Relaxed surfaces of VTcN4H4 (Pmma)

Miller indices refer to the conventional cell with roughly a = 11.1 Å, b = 2.8 Å, c = 4.9 Å. A slab's termination, or an adsorbate's site, needn't be the most stable one. Unless it was free, the lattice is the bulk crystal's, which may come from another functional.

A (100) slab (8 H, 8 N, 2 Tc and 2 V atoms), relaxed in r2SCAN with the first 8 atoms held:
20
Lattice="2.8418 0 0 0 4.9283 0 0 0 24.6483" pbc="T T F"
N 0 1.585 10.638
N 1.421 4.122 10.626
H 0 1.655 11.649
H 1.421 4.083 11.639
H 1.421 0.845 13.009
H 0 3.273 12.999
N 1.421 0.806 14.023
N 0 3.344 14.01
H 0 1.664 7.281
H 1.421 4.076 7.292
N 0 1.585 8.292
N 1.421 4.122 8.305
Tc 1.421 2.455 9.465
V 0 4.918 9.464
V 0 0.01 15.184
Tc 1.421 2.473 15.184
N 1.421 0.807 16.343
N 0 3.343 16.357
H 1.421 0.852 17.357
H 0 3.265 17.367
